Relaxed crystal structures

AgAu2BiO (P4/nmm), relaxed in r2SCAN+rVV10:
{"group": "P4/nmm", "origin": 2, "cell": {"a": 3.396, "c": 14.94}, "sites": [["Ag", "2c", 0.25, 0.25, 0.0492], ["Au", "2c", 0.25, 0.25, 0.2489], ["Au", "2c", 0.25, 0.25, 0.8507], ["Bi", "2c", 0.25, 0.25, 0.6019], ["O", "2c", 0.25, 0.25, 0.4478]]}

AgAu2BiO (I4/mmm), relaxed in r2SCAN+rVV10:
{"group": "I4/mmm", "cell": {"a": 3.97, "c": 23.446}, "sites": [["Ag", "2a", 0, 0, 0], ["Ag", "2b", 0, 0, 0.5], ["Au", "8g", 0, 0.5, 0.0917], ["Bi", "4e", 0, 0, 0.1973], ["O", "4d", 0, 0.5, 0.25]]}

AgAu2BiO (P-1), relaxed in r2SCAN+rVV10:
{"group": "P-1", "cell": {"a": 4.037, "b": 4.051, "c": 89.174, "alpha": 90.12, "beta": 91.46, "gamma": 89.82}, "sites": [["O", "2i", 0.7218, 0.7442, -0.0014], ["Bi", "2i", 0.3116, 0.709, 0.014], ["O", "2i", 0.6762, 0.5247, 0.0303], ["Bi", "2i", 0.9124, 1.1706, 0.0454], ["O", "2i", -0.0077, 0.5968, 0.0598], ["O", "2i", 0.4916, 0.1323, 0.059], ["Bi", "2i", 0.4292, 0.5581, 0.0734], ["O", "2i", 0.2017, 0.2248, 0.0889], ["Bi", "2i", 0.8857, 0.9765, 0.1045], ["O", "2i", 0.3164, 0.9314, 0.1191], ["O", "2i", 0.8136, 0.4153, 0.1175], ["Bi", "2i", 0.4004, 0.3662, 0.1323], ["O", "2i", 0.7899, 0.0769, 0.1447], ["Bi", "2i", 0.8107, 0.8323, 0.1653], ["Bi", "2i", 0.3237, 0.2289, 0.1851], ["Bi", "2i", -0.1654, 0.768, 0.207], ["Au", "2i", 0.3488, 0.7434, 0.2313], ["Au", "2i", -0.1508, 0.2478, 0.2314], ["Ag", "2i", -0.1379, 0.7452, 0.2547], ["Ag", "2i", 0.3623, 0.2464, 0.2549], ["Au", "2i", 0.3753, 0.7474, 0.2781], ["Au", "2i", -0.1247, 0.2463, 0.2782], ["Ag", "2i", -0.1116, 0.7473, 0.3014], ["Ag", "2i", 0.3884, 0.2482, 0.3015], ["Au", "2i", 0.4015, 0.7488, 0.3247], ["Au", "2i", -0.0985, 0.2481, 0.3248], ["Ag", "2i", -0.0854, 0.7488, 0.3481], ["Au", "2i", 0.4147, 0.2492, 0.3483], ["Au", "2i", 0.4278, 0.7496, 0.3716], ["Au", "2i", -0.0723, 0.2494, 0.3715], ["Ag", "2i", -0.0591, 0.7496, 0.3949], ["Au", "2i", 0.4409, 0.2498, 0.3949], ["Au", "2i", 0.454, 0.75, 0.4183], ["Au", "2i", -0.046, 0.2497, 0.4183], ["Ag", "2i", -0.0328, 0.7499, 0.4417], ["Au", "2i", 0.4671, 0.2501, 0.4416], ["Au", "2i", 0.4803, 0.7501, 0.4651], ["Au", "2i", -0.0198, 0.2501, 0.4649], ["Ag", "2i", -0.0065, 0.75, 0.4885], ["Au", "2i", 0.4934, 0.2501, 0.4884]]}

AgAu2BiO (P-1), relaxed in r2SCAN+rVV10:
{"group": "P-1", "cell": {"a": 5.042, "b": 5.654, "c": 39.639, "alpha": 93.06, "beta": 90.38, "gamma": 89.91}, "sites": [["Bi", "2i", -0.0348, 0.1969, 0.04], ["Bi", "2i", 0.5396, 0.6973, 0.0401], ["Bi", "2i", 0.5474, 0.2056, 0.1192], ["Bi", "2i", -0.0387, 0.7044, 0.1201], ["O", "2i", 0.7487, 0.0187, 0.0789], ["O", "2i", -0.2427, 0.5184, 0.0793], ["O", "2i", -0.1247, 0.8425, 0.0181], ["O", "2i", 0.6274, 0.3431, 0.0181], ["O", "2i", 0.6311, 0.8777, 0.1414], ["O", "2i", -0.1243, 0.376, 0.1416], ["Bi", "2i", 0.431, 0.6542, 0.1977], ["Bi", "2i", 0.0746, 0.1544, 0.1992], ["Au", "2i", 0.2684, -0.0862, 0.2592], ["Au", "2i", 0.2726, 0.4145, 0.2592], ["Au", "2i", 0.7586, 0.163, 0.2593], ["Au", "2i", 0.7801, 0.6622, 0.2575], ["Ag", "2i", -0.0517, -0.0671, 0.3195], ["Ag", "2i", -0.0506, 0.4358, 0.3195], ["Au", "2i", 0.4512, 0.1843, 0.3201], ["Au", "2i", 0.4506, 0.6841, 0.3195], ["Ag", "2i", 0.6329, -0.0447, 0.3795], ["Ag", "2i", 0.6338, 0.4561, 0.3795], ["Au", "2i", 0.1316, 0.2062, 0.3796], ["Au", "2i", 0.133, 0.7054, 0.3797], ["Au", "2i", 0.3161, -0.0214, 0.4398], ["Ag", "2i", 0.3167, 0.4779, 0.4399], ["Au", "2i", 0.8154, 0.2289, 0.4399], ["Au", "2i", 0.8168, 0.7273, 0.4398], ["Ag", "1b", 0, 0, 0.5], ["Ag", "1g", 0, 0.5, 0.5], ["Au", "2i", 0.4999, 0.2507, 0.5002]]}

AgAu2BiO (P1), relaxed in r2SCAN+rVV10:
{"group": "P1", "cell": {"a": 5.025, "b": 5.678, "c": 51.953, "alpha": 87.61, "beta": 89.58, "gamma": 89.97}, "sites": [["O", "1a", 0.124, 0.836, 0.0138], ["O", "1a", 0.3731, 0.3359, 0.0138], ["Bi", "1a", 0.0414, 0.1769, 0.0323], ["Bi", "1a", 0.4531, 0.6767, 0.0323], ["O", "1a", 0.2597, 0.9656, 0.06], ["O", "1a", 0.2308, 0.4657, 0.06], ["Bi", "1a", 0.4625, 0.1333, 0.0927], ["Bi", "1a", 0.0213, 0.6333, 0.0927], ["O", "1a", 0.3668, 0.7815, 0.1073], ["O", "1a", 0.1139, 0.2813, 0.1072], ["O", "1a", 0.6129, 0.1007, 0.1353], ["O", "1a", 0.8628, 0.5999, 0.1351], ["Bi", "1a", 0.5298, 0.7457, 0.1535], ["Bi", "1a", 0.9456, 0.2452, 0.1536], ["O", "1a", 0.79, -0.0821, 0.1803], ["O", "1a", 0.6851, 0.4193, 0.1806], ["Bi", "1a", 1.0339, 0.709, 0.208], ["Bi", "1a", 0.4315, 0.2122, 0.2082], ["Bi", "1a", 0.5611, 0.6452, 0.2501], ["Bi", "1a", -0.095, 0.1466, 0.251], ["O", "1a", 0.8772, 0.1733, 0.9858], ["O", "1a", 0.6244, 0.6731, 0.9858], ["Bi", "1a", 0.9722, 0.8333, 0.9713], ["Bi", "1a", 0.5311, 0.3332, 0.9712], ["O", "1a", 0.7704, 0.0257, 0.9384], ["O", "1a", 0.7363, 0.5259, 0.9383], ["Bi", "1a", 0.5547, 0.8458, 0.9103], ["Bi", "1a", 0.9568, 0.3468, 0.9101], ["O", "1a", 0.6512, 0.1808, 0.8906], ["O", "1a", 0.8613, 0.6808, 0.8905], ["Bi", "1a", 0.4401, 0.4126, 0.851], ["Bi", "1a", 0.0785, 0.9146, 0.8499], ["Au", "1a", 0.2718, 0.2007, 0.8038], ["Au", "1a", 0.2759, 0.6999, 0.8037], ["Au", "1a", 0.7845, 0.4506, 0.8057], ["Au", "1a", 0.76, 0.9512, 0.8044], ["Ag", "1a", 0.9479, 0.2206, 0.7583], ["Ag", "1a", 0.948, 0.7183, 0.7582], ["Au", "1a", 0.4507, 0.4698, 0.7579], ["Au", "1a", 0.4513, 0.9701, 0.7574], ["Ag", "1a", 0.6303, 0.2374, 0.7122], ["Ag", "1a", 0.6298, 0.7363, 0.7122], ["Au", "1a", 0.1298, 0.4868, 0.7122], ["Au", "1a", 0.1287, 0.9869, 0.7123], ["Ag", "1a", 0.3099, 0.2537, 0.6666], ["Ag", "1a", 0.3099, 0.7541, 0.6666], ["Au", "1a", 0.8096, 0.5036, 0.6666], ["Au", "1a", 0.8092, 1.0044, 0.6667], ["Ag", "1a", 0.9901, 0.271, 0.6206], ["Au", "1a", 0.9903, 0.771, 0.6207], ["Au", "1a", 0.4901, 0.5206, 0.6208], ["Au", "1a", 0.4893, 1.0215, 0.6207], ["Au", "1a", 0.6679, 0.2889, 0.5747], ["Ag", "1a", 0.669, 0.7887, 0.5747], ["Au", "1a", 0.169, 0.5388, 0.5747], ["Au", "1a", 0.1681, 1.0385, 0.5747], ["Ag", "1a", 0.3463, 0.3062, 0.5287], ["Au", "1a", 0.3474, 0.8061, 0.5287], ["Au", "1a", 0.8474, 0.5561, 0.5287], ["Au", "1a", 0.847, 0.0566, 0.5287], ["Au", "1a", 0.0241, 0.3234, 0.4825], ["Ag", "1a", 0.0243, 0.8234, 0.4827], ["Au", "1a", 0.5249, 0.5737, 0.4827], ["Au", "1a", 0.5252, 0.0729, 0.4826], ["Ag", "1a", 0.7021, 0.3399, 0.4368], ["Ag", "1a", 0.7024, 0.8403, 0.4368], ["Au", "1a", 0.2036, 0.5904, 0.4368], ["Au", "1a", 0.2035, 0.0898, 0.4367], ["Ag", "1a", 0.3803, 0.3573, 0.3909], ["Ag", "1a", 0.3798, 0.857, 0.3909], ["Au", "1a", 0.8809, 0.607, 0.3913], ["Au", "1a", 0.8809, 0.1071, 0.391], ["Ag", "1a", 0.0555, 0.375, 0.3452], ["Ag", "1a", 0.0554, 0.8738, 0.3452], ["Au", "1a", 0.5577, 0.6242, 0.3455], ["Au", "1a", 0.555, 0.1241, 0.3455], ["Au", "1a", 0.7318, 0.3907, 0.2986], ["Au", "1a", 0.7283, 0.8896, 0.2986], ["Au", "1a", 0.2246, 0.642, 0.2991], ["Au", "1a", 0.2358, 0.1416, 0.2991]]}

AgAu2BiO (P1), relaxed in r2SCAN+rVV10:
{"group": "P1", "cell": {"a": 5.643, "b": 5.647, "c": 47.896, "alpha": 89.28, "beta": 88.27, "gamma": 89.99}, "sites": [["Bi", "1a", 0.538, 0.348, 0.846], ["Bi", "1a", 0.1498, 0.8551, 0.8456], ["O", "1a", 0.7315, 0.1133, 0.8874], ["O", "1a", 0.9329, 0.613, 0.8875], ["Bi", "1a", 0.6463, 0.7784, 0.908], ["Bi", "1a", 0.0065, 0.279, 0.9081], ["O", "1a", 0.8306, -0.037, 0.9389], ["O", "1a", 0.8039, 0.463, 0.9388], ["Bi", "1a", 1.0069, 0.776, 0.9738], ["Bi", "1a", 0.6099, 0.276, 0.9738], ["O", "1a", 0.904, 0.1105, 0.9911], ["O", "1a", 0.704, 0.6104, 0.9911], ["O", "1a", 0.1971, 0.8163, 0.0174], ["O", "1a", 0.3974, 0.3163, 0.0174], ["Bi", "1a", 0.106, 0.1536, 0.0383], ["Bi", "1a", 0.4778, 0.6534, 0.0382], ["O", "1a", 0.2971, 0.9523, 0.0684], ["O", "1a", 0.2712, 0.452, 0.0684], ["Bi", "1a", 0.4767, 0.1315, 0.1031], ["Bi", "1a", 1.0777, 0.6318, 0.1033], ["O", "1a", 0.3724, 0.7932, 0.1205], ["O", "1a", 0.1757, 0.2944, 0.1209], ["O", "1a", 0.6752, 0.0764, 0.1459], ["O", "1a", 0.8648, 0.5806, 0.1466], ["Bi", "1a", 0.5698, 0.7391, 0.1671], ["Bi", "1a", 0.9503, 0.2407, 0.1671], ["O", "1a", 0.7881, 0.9201, 0.1974], ["O", "1a", 0.7009, 0.4141, 0.1959], ["Bi", "1a", 1.0055, 0.7035, 0.2265], ["Bi", "1a", 0.5069, 0.1862, 0.2262], ["Bi", "1a", 0.5253, 0.6597, 0.2639], ["Bi", "1a", 0.9642, 0.1673, 0.2633], ["Au", "1a", 0.2306, 0.423, 0.3113], ["Au", "1a", 0.731, 0.4206, 0.312], ["Au", "1a", 0.2343, 0.9234, 0.3109], ["Au", "1a", 0.734, 0.9214, 0.3116], ["Ag", "1a", 0.4694, 0.1667, 0.356], ["Ag", "1a", 0.9705, 0.1676, 0.3558], ["Ag", "1a", 0.4713, 0.6684, 0.3558], ["Ag", "1a", 0.9723, 0.6674, 0.3559], ["Au", "1a", 0.2097, 0.4131, 0.4003], ["Au", "1a", 0.7092, 0.4131, 0.4002], ["Au", "1a", 0.2092, 0.9129, 0.4002], ["Au", "1a", 0.7096, 0.9128, 0.4002], ["Ag", "1a", 0.448, 0.1583, 0.4444], ["Ag", "1a", 0.9479, 0.1586, 0.4446], ["Ag", "1a", 0.4483, 0.6586, 0.4447], ["Ag", "1a", 0.9481, 0.6583, 0.4445], ["Au", "1a", 0.1868, 0.4039, 0.4887], ["Au", "1a", 0.6868, 0.4038, 0.4887], ["Au", "1a", 0.1867, 0.9039, 0.4886], ["Au", "1a", 0.6869, 0.9039, 0.4888], ["Ag", "1a", 0.425, 0.1493, 0.5331], ["Au", "1a", 0.9253, 0.1494, 0.5334], ["Au", "1a", 0.4252, 0.6494, 0.5335], ["Ag", "1a", 0.9255, 0.6494, 0.5331], ["Au", "1a", 0.1639, 0.3949, 0.5778], ["Au", "1a", 0.6638, 0.3949, 0.5777], ["Au", "1a", 0.1637, 0.895, 0.5778], ["Au", "1a", 0.6638, 0.8951, 0.5777], ["Ag", "1a", 0.4022, 0.1405, 0.6222], ["Au", "1a", 0.902, 0.1405, 0.6221], ["Au", "1a", 0.4025, 0.6406, 0.6221], ["Ag", "1a", 0.9022, 0.6404, 0.6222], ["Au", "1a", 0.1411, 0.386, 0.6663], ["Au", "1a", 0.6402, 0.3861, 0.6666], ["Au", "1a", 0.141, 0.8862, 0.6666], ["Au", "1a", 0.6404, 0.8861, 0.6663], ["Au", "1a", 0.3789, 0.1316, 0.712], ["Au", "1a", 0.879, 0.1317, 0.7114], ["Au", "1a", 0.3788, 0.6316, 0.7117], ["Au", "1a", 0.8791, 0.6316, 0.7116], ["Ag", "1a", 0.117, 0.377, 0.7552], ["Ag", "1a", 0.6254, 0.3772, 0.7563], ["Ag", "1a", 0.1094, 0.8774, 0.7563], ["Ag", "1a", 0.6186, 0.8768, 0.7552], ["Au", "1a", 0.3564, 0.1228, 0.798], ["Au", "1a", 0.8558, 0.1189, 0.8037], ["Au", "1a", 0.3574, 0.6223, 0.7983], ["Au", "1a", 0.8544, 0.6185, 0.8032]]}

AgAu2BiO (Imma), relaxed in r2SCAN+rVV10:
{"group": "Imma", "cell": {"a": 5.547, "b": 8.118, "c": 9.388}, "sites": [["Bi", "4a", 0, 0, 0], ["Ag", "4c", 0.25, 0.25, 0.25], ["Au", "4b", 0, 0, 0.5], ["Au", "4d", 0.25, 0.25, 0.75], ["O", "4e", 0, 0.25, 0.0946]]}

AgAu2BiO (P21/c), relaxed in r2SCAN+rVV10:
{"group": "P2_1/c", "cell": {"a": 33.02, "b": 5.744, "c": 5.795, "beta": 92.35}, "sites": [["Ag", "4e", 0.0626, 0.0003, 0.0145], ["Ag", "4e", 0.0621, 0.0001, 0.5145], ["Ag", "4e", 0.186, 0.5016, 0.0435], ["Au", "4e", 0, 0.75, 0.25], ["Au", "4e", 0.1245, 0.25, 0.2789], ["Au", "4e", 0.1243, 0.7499, 0.7789], ["Au", "4e", 0.1878, 0.5014, 0.5438], ["Au", "4e", 0.249, 0.2502, 0.3088], ["Au", "4e", 0.251, 0.7489, 0.3097], ["Bi", "4e", 0.3106, 0.0094, 0.0772], ["Bi", "4e", 0.3945, 0.5025, 0.1276], ["Bi", "4e", 0.4586, 0.5037, 0.7117], ["O", "4e", 0.3973, 0.6247, 0.7496], ["O", "4e", 0.4261, 0.2098, 0.9136], ["O", "4e", 0.4572, 0.6136, 0.0878]]}
